Relaxed structures: P63/mmc Ti3Al(10-10) on Fm-3m Cu(111)

3 cells of Ti3Al(10-10) on 15 of Cu(111), with [1-213] along [01-1]; the film is strained by +2.9% and +1.0% in the plane and −1.5% along its normal. The learned potential PET-MAD placed the film on the substrate, for up to three pairs of terminations. DFT then relaxed up to 6 Å on each side of the interface, with the rest of the substrate held and the rest of the film rigid, and the same atoms of each slab alone.

The interface (18 Al, 90 Cu and 54 Ti atoms), relaxed in r2SCAN+rVV10:
162
Lattice="-3.7859 -6.5574 0 8.8338 -6.5574 0 0 0 38.4" pbc="T T F"
Cu 2.525 -10.205 6.709
Cu 5.048 -10.205 6.709
Cu -1.261 -8.019 6.709
Cu 1.262 -8.019 6.709
Cu 3.787 -8.019 6.709
Cu 6.31 -8.019 6.709
Cu -2.523 -5.834 6.709
Cu 0.001 -5.834 6.709
Cu 2.525 -5.834 6.709
Cu 5.048 -5.834 6.709
Cu 7.572 -5.834 6.709
Cu -1.261 -3.648 6.709
Cu 1.262 -3.648 6.709
Cu 3.787 -3.648 6.709
Cu 0.001 -1.462 6.709
Cu 5.048 -11.663 8.737
Cu 1.262 -9.477 8.737
Cu 3.786 -9.477 8.737
Cu 6.31 -9.477 8.737
Cu -2.524 -7.291 8.737
Cu 0 -7.291 8.737
Cu 2.524 -7.291 8.737
Cu 5.048 -7.291 8.737
Cu 7.572 -7.291 8.737
Cu -1.262 -5.106 8.737
Cu 1.262 -5.106 8.737
Cu 3.786 -5.106 8.737
Cu 6.31 -5.106 8.737
Cu 0 -2.92 8.737
Cu 2.524 -2.92 8.737
Cu 3.791 -10.927 10.769
Cu 0.005 -8.741 10.769
Cu 2.529 -8.741 10.769
Cu 5.053 -8.741 10.769
Cu -3.781 -6.555 10.769
Cu -1.257 -6.555 10.769
Cu 1.267 -6.555 10.769
Cu 3.791 -6.555 10.769
Cu 6.315 -6.555 10.769
Cu -2.519 -4.369 10.769
Cu 0.005 -4.369 10.769
Cu 2.529 -4.369 10.769
Cu 5.053 -4.369 10.769
Cu -1.257 -2.184 10.769
Cu 1.267 -2.184 10.769
Cu 2.525 -10.199 12.816
Cu 5.04 -10.191 12.827
Cu -1.256 -8.002 12.805
Cu 1.27 -8.006 12.819
Cu 3.785 -8.011 12.823
Cu 6.323 -8.011 12.817
Cu -2.529 -5.807 12.817
Cu 0.004 -5.816 12.827
Cu 2.524 -5.814 12.828
Cu 5.038 -5.832 12.812
Cu 7.577 -5.817 12.823
Cu -1.278 -3.645 12.801
Cu 1.265 -3.642 12.805
Cu 3.8 -3.639 12.807
Cu 0.008 -1.446 12.804
Cu -2.531 -7.231 14.833
Cu -0.055 -2.929 14.791
Cu 2.535 -2.928 14.809
Cu 5.022 -11.641 14.911
Cu 3.752 -9.47 14.878
Cu 6.288 -9.47 14.886
Cu 1.265 -9.45 14.879
Cu -0.007 -7.274 14.869
Cu 2.518 -7.254 14.874
Cu 5.059 -7.314 14.851
Cu 7.59 -7.26 14.875
Cu -1.273 -5.098 14.893
Cu 1.247 -5.07 14.912
Cu 3.762 -5.069 14.892
Cu 6.255 -5.118 14.856
Cu 1.212 -2.191 16.661
Cu 3.624 -10.967 16.895
Cu -0.095 -8.81 16.903
Cu 7.594 -8.686 16.901
Cu 1.272 -6.525 16.945
Cu 3.906 -6.524 16.858
Cu 6.287 -10.946 16.952
Cu 4.975 -8.847 17.004
Cu 2.506 -8.644 16.996
Cu 6.342 -6.668 16.95
Cu -1.232 -6.592 17.009
Cu -0.059 -4.351 17.008
Cu 4.964 -4.274 16.974
Cu -3.714 -6.529 17.123
Cu 2.427 -4.386 17.154
Al 0.264 -7.612 18.906
Al 5.748 -5.451 18.896
Al -1.417 -3.328 18.918
Ti 1.355 -2.201 19.044
Ti 4.736 -10.876 19.105
Ti 2.931 -6.563 19.11
Ti 5.273 -8.118 19.447
Ti 7.874 -7.154 19.441
Ti 2.439 -9.349 19.453
Ti -1.989 -5.989 19.46
Ti 0.768 -4.967 19.462
Ti 3.606 -3.776 19.453
Ti 3.262 -11.519 21.262
Ti 6.156 -10.319 21.274
Ti -1.019 -8.147 21.256
Ti 1.553 -7.161 21.265
Ti 4.453 -5.96 21.26
Ti -0.095 -2.766 21.254
Ti 3.855 -8.742 21.909
Ti -3.307 -6.558 21.937
Ti 2.172 -4.372 21.915
Al 1.119 -9.841 21.983
Al 6.59 -7.642 21.982
Al -0.567 -5.461 21.974
Al 4.701 -10.924 23.635
Ti 0.284 -7.645 23.642
Al 3.018 -6.553 23.635
Ti 5.752 -5.459 23.642
Ti -1.399 -3.273 23.642
Al 1.336 -2.181 23.635
Ti 2.526 -9.272 24.406
Ti 5.184 -8.209 24.405
Ti 7.994 -7.086 24.406
Ti -1.967 -6.024 24.405
Ti 0.843 -4.901 24.406
Ti 3.502 -3.838 24.405
Ti 3.372 -11.453 26.121
Ti 6.029 -10.396 26.122
Ti -1.122 -8.21 26.122
Ti 1.689 -7.081 26.121
Ti 4.346 -6.024 26.122
Ti 0.006 -2.71 26.121
Ti 1.123 -9.832 26.886
Al 3.857 -8.741 26.892
Ti 6.592 -7.646 26.886
Al -3.294 -6.556 26.892
Ti -0.559 -5.46 26.886
Al 2.175 -4.37 26.892
Al 0.282 -7.644 28.514
Al 5.751 -5.458 28.514
Al -1.4 -3.272 28.514
Ti 4.702 -10.924 28.562
Ti 3.019 -6.552 28.562
Ti 1.337 -2.181 28.562
Ti 2.465 -9.308 29.304
Ti 5.243 -8.177 29.309
Ti 7.933 -7.122 29.304
Ti -1.908 -5.991 29.309
Ti 0.782 -4.936 29.304
Ti 3.561 -3.806 29.309
Ti 3.297 -11.499 30.963
Ti 6.122 -10.342 30.969
Ti -1.029 -8.157 30.969
Ti 1.614 -7.128 30.963
Ti 4.439 -5.971 30.969
Ti -0.069 -2.756 30.963
Ti 3.86 -8.742 31.668
Ti -3.291 -6.556 31.668
Ti 2.178 -4.37 31.668
Al 1.127 -9.832 31.752
Al 6.596 -7.646 31.752
Al -0.555 -5.461 31.752

The strained slab of P63/mmc Ti3Al(10-10) alone (18 Al and 54 Ti atoms), relaxed in r2SCAN+rVV10:
72
Lattice="-3.7859 -6.5574 0 8.8338 -6.5574 0 0 0 26.88" pbc="T T F"
Ti 4.694 -10.942 6.95
Al 0.277 -7.663 6.932
Ti 3.011 -6.57 6.95
Al 5.745 -5.477 6.932
Al -1.406 -3.291 6.932
Ti 1.329 -2.198 6.95
Ti 2.47 -9.326 7.731
Ti 5.235 -8.186 7.731
Ti 7.938 -7.14 7.731
Ti -1.916 -6 7.731
Ti 0.787 -4.955 7.731
Ti 3.552 -3.814 7.731
Ti 3.302 -11.515 9.404
Ti 6.086 -10.369 9.404
Ti -1.065 -8.183 9.404
Ti 1.619 -7.144 9.404
Ti 4.404 -5.997 9.404
Ti -0.064 -2.772 9.403
Al 1.118 -9.849 10.156
Ti 3.851 -8.757 10.165
Al 6.586 -7.663 10.156
Ti -3.3 -6.571 10.165
Al -0.565 -5.478 10.156
Ti 2.168 -4.385 10.165
Al 4.696 -10.941 11.812
Ti 0.279 -7.662 11.818
Al 3.014 -6.57 11.812
Ti 5.747 -5.476 11.818
Ti -1.404 -3.29 11.818
Al 1.331 -2.198 11.812
Ti 2.521 -9.289 12.583
Ti 5.18 -8.226 12.582
Ti 7.99 -7.103 12.583
Ti -1.971 -6.041 12.582
Ti 0.838 -4.918 12.583
Ti 3.497 -3.855 12.582
Ti 3.367 -11.47 14.298
Ti 6.024 -10.413 14.299
Ti -1.127 -8.227 14.299
Ti 1.684 -7.098 14.298
Ti 4.341 -6.041 14.299
Ti 0.002 -2.727 14.298
Ti 1.118 -9.849 15.063
Al 3.853 -8.758 15.069
Ti 6.587 -7.663 15.063
Al -3.299 -6.573 15.069
Ti -0.564 -5.477 15.063
Al 2.17 -4.387 15.069
Ti 4.697 -10.941 16.739
Al 0.277 -7.661 16.69
Ti 3.014 -6.569 16.739
Al 5.746 -5.475 16.69
Al -1.405 -3.289 16.69
Ti 1.332 -2.198 16.739
Ti 2.46 -9.325 17.48
Ti 5.239 -8.194 17.485
Ti 7.928 -7.139 17.48
Ti -1.912 -6.008 17.485
Ti 0.777 -4.953 17.48
Ti 3.556 -3.823 17.485
Ti 3.292 -11.516 19.139
Ti 6.117 -10.359 19.146
Ti -1.034 -8.174 19.146
Ti 1.609 -7.145 19.139
Ti 4.434 -5.988 19.146
Ti -0.073 -2.773 19.139
Ti 3.855 -8.759 19.845
Ti -3.296 -6.573 19.845
Ti 2.173 -4.387 19.845
Al 1.122 -9.849 19.928
Al 6.591 -7.663 19.928
Al -0.56 -5.478 19.928

The interface (18 Al, 90 Cu and 54 Ti atoms), relaxed in r2SCAN+rVV10:
162
Lattice="-3.7859 -6.5574 0 8.8338 -6.5574 0 0 0 38.4" pbc="T T F"
Cu 2.525 -10.205 6.745
Cu 5.048 -10.205 6.745
Cu -1.261 -8.019 6.745
Cu 1.262 -8.019 6.745
Cu 3.787 -8.019 6.745
Cu 6.31 -8.019 6.745
Cu -2.523 -5.834 6.745
Cu 0.001 -5.834 6.745
Cu 2.525 -5.834 6.745
Cu 5.048 -5.834 6.745
Cu 7.572 -5.834 6.745
Cu -1.261 -3.648 6.745
Cu 1.262 -3.648 6.745
Cu 3.787 -3.648 6.745
Cu 0.001 -1.462 6.745
Cu 5.048 -11.663 8.772
Cu 1.262 -9.477 8.772
Cu 3.786 -9.477 8.772
Cu 6.31 -9.477 8.772
Cu -2.524 -7.291 8.772
Cu 0 -7.291 8.772
Cu 2.524 -7.291 8.772
Cu 5.048 -7.291 8.772
Cu 7.572 -7.291 8.772
Cu -1.262 -5.106 8.772
Cu 1.262 -5.106 8.772
Cu 3.786 -5.106 8.772
Cu 6.31 -5.106 8.772
Cu 0 -2.92 8.772
Cu 2.524 -2.92 8.772
Cu 3.791 -10.927 10.805
Cu 0.005 -8.741 10.805
Cu 2.529 -8.741 10.805
Cu 5.053 -8.741 10.805
Cu -3.781 -6.555 10.805
Cu -1.257 -6.555 10.805
Cu 1.267 -6.555 10.805
Cu 3.791 -6.555 10.805
Cu 6.315 -6.555 10.805
Cu -2.519 -4.369 10.805
Cu 0.005 -4.369 10.805
Cu 2.529 -4.369 10.805
Cu 5.053 -4.369 10.805
Cu -1.257 -2.184 10.805
Cu 1.267 -2.184 10.805
Cu 2.534 -10.185 12.842
Cu 1.261 -7.985 12.848
Cu 5.037 -5.836 12.827
Cu 7.583 -5.814 12.838
Cu -1.269 -3.643 12.848
Cu 1.277 -3.642 12.837
Cu 3.808 -3.638 12.83
Cu -0.008 -1.452 12.846
Cu 5.046 -10.191 12.867
Cu -1.266 -8.003 12.85
Cu 3.794 -8.002 12.866
Cu 6.319 -8.004 12.861
Cu -2.514 -5.816 12.863
Cu -0.001 -5.813 12.874
Cu 2.506 -5.827 12.854
Cu 3.741 -5.107 14.85
Cu 6.263 -5.11 14.815
Cu 0.003 -2.936 14.834
Cu 5.05 -11.643 14.916
Cu 6.3 -9.45 14.901
Cu 1.267 -9.383 14.873
Cu 3.763 -9.431 14.921
Cu -2.582 -7.269 14.892
Cu -0.046 -7.264 14.91
Cu 2.531 -7.271 14.933
Cu 5.064 -7.276 14.937
Cu 7.553 -7.211 14.925
Cu 1.234 -5.06 14.946
Cu 2.572 -2.924 14.852
Cu -1.274 -5.071 14.966
Cu 4.989 -4.291 16.736
Cu 3.62 -10.98 16.792
Cu 1.321 -2.286 16.791
Cu -1.118 -2.143 16.793
Cu 1.224 -6.557 16.88
Cu 6.24 -10.884 17.03
Cu 5.061 -8.75 17.011
Cu -1.416 -6.567 16.961
Cu 3.854 -6.521 16.981
Cu 2.529 -4.374 17.043
Cu 0 -8.735 17.094
Cu 4.982 -13.022 17.231
Cu 2.56 -8.692 17.266
Cu 6.302 -6.628 17.259
Cu -0.069 -4.419 17.304
Ti 4.264 -10.332 19.022
Ti 6.932 -9.23 19.018
Ti 5.263 -4.896 19.03
Ti 0.862 -1.579 19.039
Ti -0.163 -7.01 19.055
Ti 2.506 -5.989 19.054
Ti 4.706 -7.612 19.527
Ti -2.356 -5.409 19.528
Ti 3.062 -3.226 19.543
Al 7.489 -6.503 19.597
Al 1.995 -8.716 19.689
Al 0.346 -4.298 19.733
Ti 2.86 -10.882 21.335
Al 5.595 -9.783 21.309
Al -1.556 -7.595 21.317
Al 3.906 -5.419 21.314
Ti -0.511 -2.125 21.345
Ti 1.177 -6.513 21.372
Ti 5.113 -12.49 22.021
Ti 0.596 -9.274 22.041
Ti 3.432 -8.126 22.043
Ti 6.07 -7.076 22.021
Ti 1.755 -3.739 22.046
Ti -1.084 -4.89 22.05
Ti 4.265 -10.313 23.767
Ti 6.922 -9.255 23.768
Ti -0.229 -7.07 23.768
Ti 2.582 -5.941 23.767
Ti 5.239 -4.884 23.768
Ti 0.899 -1.57 23.767
Ti 2.016 -8.691 24.532
Al 4.751 -7.601 24.538
Ti 7.485 -6.506 24.532
Al -2.401 -5.415 24.538
Ti 0.334 -4.32 24.532
Al 3.068 -3.229 24.538
Al 2.86 -10.877 26.177
Ti 5.594 -9.783 26.184
Ti -1.557 -7.598 26.184
Al 1.177 -6.505 26.177
Ti 3.911 -5.412 26.184
Al -0.505 -2.134 26.177
Ti 5.026 -12.534 26.947
Ti 0.685 -9.225 26.948
Ti 3.343 -8.162 26.947
Ti 6.153 -7.039 26.948
Ti -0.998 -4.853 26.948
Ti 1.661 -3.791 26.947
Ti 4.194 -10.348 28.673
Ti 6.996 -9.216 28.669
Ti -0.155 -7.03 28.669
Ti 2.511 -5.976 28.673
Ti 5.314 -4.845 28.669
Ti 0.828 -1.605 28.673
Al 2.017 -8.69 29.388
Ti 4.755 -7.599 29.447
Al 7.486 -6.504 29.388
Ti -2.397 -5.413 29.447
Al 0.335 -4.319 29.388
Ti 3.072 -3.227 29.447
Ti 2.862 -10.877 31.031
Ti 1.179 -6.505 31.031
Ti -0.503 -2.133 31.031
Al 5.597 -9.785 31.119
Al -1.554 -7.6 31.119
Al 3.915 -5.414 31.119
Ti 5.013 -12.536 31.721
Ti 0.709 -9.22 31.724
Ti 3.33 -8.164 31.721
Ti 6.178 -7.035 31.724
Ti -0.974 -4.849 31.724
Ti 1.648 -3.792 31.721

The strained slab of P63/mmc Ti3Al(10-10) alone (18 Al and 54 Ti atoms), relaxed in r2SCAN+rVV10:
72
Lattice="-3.7859 -6.5574 0 8.8338 -6.5574 0 0 0 25.92" pbc="T T F"
Ti 4.313 -10.302 6.578
Ti 6.892 -9.242 6.578
Ti -0.259 -7.056 6.578
Ti 2.631 -5.93 6.579
Ti 5.209 -4.87 6.578
Ti 0.948 -1.559 6.578
Al 2.027 -8.679 7.181
Al 7.495 -6.493 7.181
Al 0.344 -4.307 7.18
Ti 4.761 -7.586 7.298
Ti -2.39 -5.401 7.298
Ti 3.079 -3.215 7.298
Ti 2.868 -10.865 8.851
Al 5.603 -9.771 8.911
Al -1.549 -7.586 8.911
Ti 1.186 -6.493 8.851
Al 3.92 -5.4 8.911
Ti -0.497 -2.122 8.851
Ti 5.124 -12.48 9.656
Ti 0.611 -9.249 9.657
Ti 3.442 -8.108 9.656
Ti 6.08 -7.064 9.657
Ti -1.071 -4.878 9.657
Ti 1.759 -3.736 9.656
Ti 4.274 -10.3 11.371
Ti 6.932 -9.243 11.372
Ti -0.219 -7.057 11.372
Ti 2.592 -5.928 11.371
Ti 5.249 -4.871 11.372
Ti 0.909 -1.557 11.371
Ti 2.026 -8.679 12.136
Al 4.76 -7.588 12.142
Ti 7.494 -6.493 12.136
Al -2.391 -5.402 12.142
Ti 0.343 -4.307 12.136
Al 3.078 -3.217 12.142
Al 2.869 -10.864 13.781
Ti 5.603 -9.77 13.788
Ti -1.548 -7.585 13.788
Al 1.187 -6.492 13.781
Ti 3.921 -5.399 13.788
Al -0.496 -2.121 13.781
Ti 5.036 -12.521 14.551
Ti 0.694 -9.212 14.552
Ti 3.353 -8.149 14.551
Ti 6.163 -7.026 14.552
Ti -0.988 -4.84 14.552
Ti 1.67 -3.778 14.551
Ti 4.203 -10.335 16.277
Ti 7.006 -9.204 16.274
Ti -0.145 -7.018 16.274
Ti 2.521 -5.964 16.277
Ti 5.323 -4.832 16.274
Ti 0.838 -1.592 16.277
Al 2.027 -8.677 16.992
Al 7.495 -6.492 16.992
Al 0.344 -4.306 16.992
Ti 4.764 -7.586 17.051
Ti -2.387 -5.4 17.051
Ti 3.082 -3.215 17.051
Ti 2.871 -10.864 18.636
Ti 1.189 -6.492 18.636
Ti -0.494 -2.121 18.636
Al 5.607 -9.773 18.724
Al -1.544 -7.587 18.724
Al 3.924 -5.401 18.724
Ti 5.022 -12.523 19.325
Ti 0.719 -9.207 19.328
Ti 3.34 -8.151 19.325
Ti 6.187 -7.022 19.328
Ti -0.964 -4.836 19.328
Ti 1.657 -3.78 19.325
